Relaxed point defects in LiTa3Ga2ZrO13 (P21)

Each is one defect in a periodic cell, named by the atoms that it adds and removes. Nearby atoms may have rearranged, and its site needn't be the most stable one. Unless it was free, the lattice is the bulk crystal's, which may come from another functional.

One interstitial H atom (Ga12HLi6O78Ta18Zr6, charge +1), loosely relaxed in r2SCAN:
121
Lattice="-5.1904 0 8.9786 5.3247 0 8.9988 0 13.9756 0" pbc="T T T"
Li 0.038 4.691 0.072
Li 0.02 9.346 0.072
O 0.525 3.506 1.581
O 0.53 8.168 1.58
O 0.495 12.814 1.559
Ta -0.411 2.331 2.743
Ta -0.402 6.982 2.741
Ta -0.466 11.589 2.77
O 0.982 1.098 3.18
O 0.959 5.739 3.18
O 0.935 10.406 3.174
O -1.848 1.338 3.864
O -1.845 6.002 3.863
O -1.871 10.653 3.867
O -0.276 12.788 4.246
O -0.259 3.467 4.273
O -0.253 8.131 4.268
Ga 1.554 0.064 4.982
Ga 1.544 4.712 4.971
Ga 1.533 9.361 4.981
O 2.869 6.043 5.348
O 2.885 1.382 5.357
Zr -1.509 4.651 5.354
Zr -1.519 9.269 5.368
O 2.853 10.695 5.359
Zr -1.513 13.956 5.356
O 0.165 0.869 6.035
O 0.169 5.537 6.035
O 0.151 10.189 6.033
O -2.876 1.146 6.648
O 1.701 3.573 6.556
O -2.878 5.806 6.635
O 1.684 8.228 6.565
O -2.889 10.463 6.62
O 1.69 12.889 6.56
Ta 3.035 2.372 7.124
Ta 3.036 7.032 7.107
Ta 3.025 11.68 7.113
O -1.237 3.584 7.199
O -1.248 8.231 7.189
O -1.249 12.893 7.194
Ga 0.333 0.027 7.771
O -3.995 3.515 7.775
Ga 0.347 4.711 7.768
O -4.014 8.176 7.757
Ga 0.33 9.354 7.77
O -4.017 12.834 7.767
Ta -2.455 11.64 8.05
Ta -2.428 2.344 8.062
Ta -2.457 6.992 8.072
O 2.08 1.102 8.163
O 2.088 5.763 8.157
O 2.065 10.421 8.16
O 3.671 3.52 8.585
O 3.647 8.181 8.588
O 3.652 12.832 8.585
O -0.772 1.358 8.686
O -0.787 6.014 8.686
O -0.798 10.669 8.679
Li 5.302 0.035 9.023
O 0.941 3.697 9.275
O 0.912 8.348 9.293
O 0.91 13.004 9.298
O -3.502 1.176 9.431
O -3.514 5.835 9.394
O -3.525 10.507 9.392
O -1.945 8.087 9.819
O -1.966 12.734 9.833
Ta 2.585 0.002 9.909
O -1.934 3.381 9.858
Ta 2.602 4.68 9.906
Ta 2.566 9.315 9.909
O 4.152 1.178 10.218
Ga -0.152 2.388 10.166
O 4.157 5.851 10.209
Ga -0.197 7.014 10.203
O 4.131 10.502 10.21
Ga -0.208 11.671 10.197
O 1.38 1.246 10.792
O 1.385 5.904 10.783
O 1.357 10.574 10.796
Ta -3.074 13.891 10.828
Ta -2.891 4.688 10.865
Ta -2.893 9.355 10.86
O 3.025 3.479 11.339
O 3.017 8.139 11.343
O 2.998 12.786 11.342
O -1.554 5.89 11.418
O -1.551 10.57 11.416
O -1.413 1.034 11.482
H -0.76 0.311 11.744
O -0.04 3.173 11.924
O -0.03 7.856 11.934
O -0.057 12.598 11.935
Zr 1.673 2.33 12.624
O -2.728 3.692 12.624
Zr 1.648 6.965 12.619
O -2.731 8.379 12.621
Zr 1.626 11.636 12.618
O -2.751 13.009 12.623
Ga -1.404 7.043 12.999
Ga -1.41 11.684 13.013
Ga -1.375 2.418 13.052
O 0.414 1.137 13.693
O 0.402 5.794 13.708
O 0.369 10.473 13.693
O 1.996 3.67 14.117
O 1.972 8.335 14.101
O 1.986 12.981 14.111
O -0.803 3.418 14.797
O -0.819 8.08 14.793
O -0.82 12.74 14.791
Ta 0.56 4.662 15.244
Ta 0.541 9.316 15.23
Ta 0.55 13.968 15.233
O -0.378 1.182 16.395
O -0.383 5.841 16.398
O -0.394 10.498 16.392
Li 0.114 2.368 17.906
Li 0.105 7.023 17.904
Li 0.095 11.667 17.898

One interstitial H atom (Ga12HLi6O78Ta18Zr6, charge -1), loosely relaxed in r2SCAN:
121
Lattice="-5.1904 0 8.9786 5.3247 0 8.9988 0 13.9756 0" pbc="T T T"
Li 0.033 0.006 0.054
Li 0.025 9.335 0.076
O 0.53 3.49 1.572
O 0.519 8.155 1.582
O 0.508 12.823 1.588
Ta -0.414 2.313 2.739
Ta -0.409 6.966 2.744
Ta -0.416 11.702 2.826
O 0.953 1.086 3.14
O 0.959 5.731 3.167
O 0.939 10.413 3.206
O -1.858 1.363 3.886
O -1.842 5.986 3.864
O -1.861 10.64 3.865
O -0.256 3.466 4.278
O -0.25 8.115 4.277
O -0.35 12.847 4.315
Ga 1.54 4.702 4.956
Ga 1.527 9.334 4.977
Ga 1.556 13.917 4.975
O 2.865 1.347 5.349
Zr -1.502 4.649 5.369
O 2.878 6.021 5.352
Zr -1.51 9.297 5.356
O 2.874 10.633 5.358
Zr -1.588 0.194 5.537
O 0.305 0.798 6.021
O 0.183 5.553 6.018
O 0.167 10.17 6.051
H -1.277 1.794 6.633
O 1.675 3.564 6.551
O -2.888 5.836 6.612
O 1.695 8.204 6.567
O -2.865 10.455 6.638
O 1.686 12.789 6.593
O -3.218 1.07 6.654
Ta 3.008 2.345 7.098
Ta 3.053 7.024 7.118
Ta 3.055 11.627 7.122
O -1.242 8.231 7.193
O -1.276 12.946 7.241
O -1.267 3.772 7.271
O -3.997 3.499 7.721
O -4.06 12.773 7.745
Ga 0.358 4.741 7.778
O -4.005 8.167 7.78
Ga 0.332 9.338 7.792
Ga 0.375 13.966 7.777
Ta -2.337 2.28 7.934
Ta -2.444 6.986 8.067
Ta -2.478 11.656 8.081
O 2.082 1.074 8.171
O 2.089 5.753 8.156
O 2.085 10.374 8.175
O 3.653 3.495 8.574
O 3.663 8.155 8.594
O 3.654 12.801 8.587
O -0.729 1.339 8.715
O -0.767 6.049 8.698
O -0.786 10.676 8.679
Li -5.147 4.665 9.044
Li 5.276 11.65 8.985
O -3.48 1.143 9.343
O 0.93 3.692 9.289
O 0.921 8.342 9.308
O 0.928 12.981 9.316
O -3.508 5.819 9.383
O -3.523 10.497 9.401
O -1.936 3.385 9.792
O -1.956 8.088 9.832
O -1.95 12.719 9.833
Ta 2.596 4.647 9.906
Ta 2.603 9.339 9.946
Ta 2.592 13.969 9.911
O 4.152 1.172 10.218
Ga -0.195 2.369 10.206
O 4.161 5.827 10.21
Ga -0.185 7.032 10.214
O 4.145 10.496 10.234
Ga -0.202 11.654 10.217
Ta -2.912 0.048 10.834
O 1.391 1.238 10.795
Ta -2.878 4.652 10.838
O 1.396 5.897 10.79
O 1.379 10.556 10.807
Ta -2.916 9.344 10.881
O 3.007 3.466 11.342
O 3.017 12.778 11.338
O -1.56 1.217 11.421
O -1.55 5.872 11.405
O 3.023 8.115 11.357
O -1.553 10.528 11.423
O -0.035 3.199 11.935
O -0.025 7.844 11.955
O -0.033 12.494 11.95
Zr 1.631 2.296 12.622
O -2.726 3.69 12.613
Zr 1.652 6.941 12.635
O -2.734 8.341 12.624
O -2.752 12.974 12.611
Zr 1.666 11.663 12.653
Ga -1.407 2.346 13.003
Ga -1.397 7 12.998
Ga -1.411 11.663 13.008
O 0.323 1.113 13.654
O 0.405 5.763 13.699
O 0.425 10.442 13.716
O 2.011 3.642 14.115
O 2.001 8.304 14.124
O 1.981 13.018 14.111
O -0.823 3.394 14.797
O -0.799 8.056 14.801
O -0.867 12.663 14.766
Ta 0.566 9.294 15.236
Ta 0.473 13.959 15.206
Ta 0.556 4.612 15.258
O -0.468 1.134 16.395
O -0.378 5.819 16.399
O -0.372 10.459 16.415
Li 0.163 2.337 17.853
Li 0.113 7.001 17.909

One interstitial H atom (Ga24HLi12O156Ta36Zr12, atomic moments summing to 0.7 μB), relaxed in r2SCAN:
241
Lattice="-5.1904 -9.3171 8.9786 -5.3247 -9.3171 -8.9988 10.5151 -9.3171 0.0202" pbc="T T T"
Li -5.3 -9.292 -8.928
O 0.792 -14.954 -8.682
O 4.012 -17.453 -7.765
O -4.803 -10.472 -7.413
O 1.246 -17.39 -7.187
O 1.249 -12.731 -7.19
Ta -3.03 -13.941 -7.109
Ta -3.033 -9.284 -7.112
O 2.881 -19.82 -6.629
O 2.885 -15.163 -6.634
O -1.688 -12.738 -6.558
Ta -5.738 -11.656 -6.252
Ta 4.778 -16.314 -6.238
O -0.157 -15.435 -6.038
O -0.159 -10.776 -6.041
O -4.375 -12.893 -5.811
O -4.376 -8.235 -5.814
Zr 1.515 -20.987 -5.353
Zr 1.519 -16.327 -5.353
Zr 1.518 -11.665 -5.355
O -2.865 -10.267 -5.351
O -2.864 -14.924 -5.348
O 3.337 -21.96 -5.11
O 3.339 -17.304 -5.115
O 3.338 -12.641 -5.115
Ga -1.534 -16.252 -4.976
Ga -1.532 -11.593 -4.975
Ga -1.542 -6.947 -4.964
O -5.585 -15.175 -4.722
O 4.926 -15.172 -4.705
O -5.587 -10.515 -4.72
O 0.267 -17.501 -4.27
O 0.27 -12.84 -4.272
O 0.269 -8.167 -4.274
Ga -3.783 -13.922 -4.022
Ga 6.727 -13.926 -4.002
Ga -3.789 -9.267 -4.025
O 1.855 -19.633 -3.86
O 1.856 -14.972 -3.862
O 1.856 -10.306 -3.866
O -2.458 -17.257 -3.65
Zr 3.675 -18.657 -3.621
Zr -6.838 -14.003 -3.644
Zr 3.677 -13.996 -3.622
O -2.452 -12.594 -3.65
Zr 3.678 -9.333 -3.625
O -2.459 -7.943 -3.638
O -0.945 -19.881 -3.182
O -0.944 -15.224 -3.185
O -0.94 -10.558 -3.184
O -0.946 -5.903 -3.172
O -5.171 -17.773 -2.962
O -5.162 -13.11 -2.959
O 5.353 -17.764 -2.939
O 5.352 -13.107 -2.936
Ta 0.416 -23.304 -2.739
Ta 0.417 -18.644 -2.739
Ta 0.416 -13.984 -2.741
Ta 0.421 -9.317 -2.743
Ta 0.411 -4.67 -2.701
O -3.628 -19.725 -2.438
O -3.632 -15.072 -2.439
O 6.882 -15.067 -2.414
O -3.631 -10.408 -2.44
O 6.877 -10.406 -2.411
O 2.31 -22.153 -2.343
O 2.311 -17.491 -2.341
O 2.311 -12.831 -2.343
O 2.311 -8.172 -2.338
Ta -2.288 -20.929 -1.884
Ta -2.291 -16.277 -1.896
Ta -2.283 -11.604 -1.892
Ta 8.218 -11.612 -1.857
Ta -2.292 -6.951 -1.879
O 3.946 -19.719 -1.785
O -6.568 -15.066 -1.807
O 3.948 -15.061 -1.786
O 3.947 -10.4 -1.789
O -0.519 -22.12 -1.58
O -0.522 -17.461 -1.581
O -0.515 -12.799 -1.582
O -0.517 -8.141 -1.58
O -0.535 -3.488 -1.548
O 1.182 -24.443 -1.212
O 1.18 -19.782 -1.21
Ga -4.994 -18.61 -1.232
O 1.184 -15.122 -1.213
Ga -4.996 -13.949 -1.225
Ga 5.523 -13.948 -1.202
O 1.183 -10.461 -1.215
Ga -4.99 -9.284 -1.227
Ga 5.524 -9.29 -1.204
O 1.179 -5.805 -1.18
Ta 2.74 -20.962 -0.913
Ta -7.775 -16.308 -0.937
Ta 2.743 -16.301 -0.91
O -3.234 -12.892 -0.87
Ta 2.742 -11.641 -0.912
Ta 2.742 -6.987 -0.902
O -3.241 -22.198 -0.841
O -3.245 -17.536 -0.842
O 7.264 -12.881 -0.812
O -3.242 -8.222 -0.838
O 7.27 -8.221 -0.817
O -1.664 -24.44 -0.414
O -1.667 -19.779 -0.413
O -1.654 -15.117 -0.428
O -1.666 -10.466 -0.412
O 8.845 -10.463 -0.388
O -1.667 -5.806 -0.407
O -6.109 -21.943 -0.309
O -6.112 -17.287 -0.315
O 4.405 -17.281 -0.29
O -6.114 -12.622 -0.314
O 4.405 -12.622 -0.291
O 4.405 -7.967 -0.286
Li -0.023 -25.599 -0.072
Li -0.023 -20.938 -0.069
Li -0.021 -16.28 -0.073
Li -0.019 -11.618 -0.072
Li -0.026 -6.965 -0.06
Li -0.027 -2.301 -0.059
Li 0.029 -23.268 0.073
Li 0.025 -18.608 0.072
Li 0.041 -13.948 0.068
Li 0.027 -9.291 0.071
Li 0.021 -4.633 0.096
O -4.404 -19.608 0.292
O -4.401 -14.951 0.295
O 6.111 -14.954 0.317
O -4.406 -10.283 0.288
O 6.111 -10.292 0.316
O 1.671 -22.111 0.418
O -8.846 -17.454 0.394
O 1.667 -17.45 0.417
O 1.674 -12.79 0.417
O 1.669 -8.135 0.419
O 1.667 -3.475 0.424
O -7.267 -19.87 0.825
O 3.247 -19.868 0.845
O -7.27 -15.215 0.819
O 3.25 -15.211 0.844
O 3.248 -10.551 0.842
O 3.25 -5.894 0.849
Ta -2.736 -23.29 0.913
Ta -2.741 -18.628 0.913
Ta -2.717 -13.973 0.874
Ta 7.772 -13.974 0.938
Ta -2.738 -9.32 0.919
Ta 7.776 -9.315 0.936
O -1.176 -22.111 1.214
Ga -5.519 -20.937 1.207
O -1.179 -17.451 1.213
Ga -5.523 -16.285 1.2
Ga 4.995 -16.281 1.23
O -1.167 -12.799 1.212
Ga -5.529 -11.599 1.196
Ga 4.994 -11.618 1.229
O -1.179 -8.139 1.216
Ga 4.997 -6.96 1.23
O -1.184 -3.476 1.224
O 0.525 -24.45 1.582
O 0.523 -19.788 1.583
O 0.527 -15.131 1.58
O 0.529 -10.469 1.58
O 0.524 -5.816 1.593
O -3.919 -12.674 1.695
O -3.947 -17.386 1.793
O 6.567 -12.735 1.813
O -3.943 -8.077 1.793
Ta 2.297 -23.261 1.887
Ta 2.29 -18.597 1.888
Ta 2.298 -13.939 1.887
Ta 2.296 -9.283 1.888
O -2.308 -19.818 2.342
O -2.298 -15.163 2.317
O -2.303 -10.512 2.349
O -2.31 -5.848 2.349
O -6.881 -17.399 2.421
O 3.635 -17.398 2.441
O -6.877 -12.745 2.424
O 3.638 -12.738 2.441
O 3.638 -8.079 2.44
Ta -0.412 -20.972 2.742
Ta -0.412 -16.31 2.737
Ta -0.402 -11.655 2.742
Ta -0.415 -7 2.746
O -5.37 -15.443 2.936
O -5.343 -10.797 2.944
O 5.166 -15.439 2.962
O 5.164 -10.777 2.962
O 0.95 -22.21 3.183
O 0.948 -17.55 3.185
O 0.959 -12.893 3.184
O 0.951 -8.234 3.183
H -4.038 -13.839 3.364
O 2.46 -19.582 3.649
Zr -3.666 -16.305 3.62
O -8.057 -14.927 3.631
O 2.461 -14.927 3.647
Zr -3.671 -11.72 3.607
O 2.46 -10.266 3.649
Zr -3.674 -7.015 3.629
O -1.858 -17.29 3.865
O -1.819 -12.634 3.883
O -1.853 -7.991 3.867
Ga 3.788 -20.913 4.035
Ga 3.792 -16.255 4.029
Ga 3.788 -11.594 4.027
O -0.263 -19.826 4.272
O -0.267 -15.169 4.271
O -0.245 -10.508 4.27
O 5.59 -17.507 4.727
O 5.589 -12.845 4.728
O -4.971 -12.798 4.782
Ga 1.54 -18.583 4.979
Ga 1.54 -13.928 4.976
Ga 1.53 -9.267 4.972
O 7.18 -14.976 5.14
O -3.341 -10.338 5.108
O -3.339 -14.985 5.16
Zr -1.523 -9.36 5.349
O 2.855 -21.908 5.361
O 2.869 -17.255 5.353
Zr -1.51 -14.001 5.37
O 2.869 -12.597 5.354
O 4.366 -19.878 5.829
O 4.381 -15.225 5.818
O 0.164 -17.762 6.041
O 0.166 -13.112 6.047
Ta -4.773 -9.338 6.234
O 1.697 -15.071 6.562
O -2.88 -12.838 6.646
O -2.879 -8.185 6.632
Ta 3.039 -16.275 7.116
O -1.24 -15.063 7.201
O -1.244 -10.412 7.19
O 4.807 -17.466 7.414
Ga 0.338 -13.951 7.779
O -4.01 -10.47 7.771
Ta -2.45 -11.644 8.075
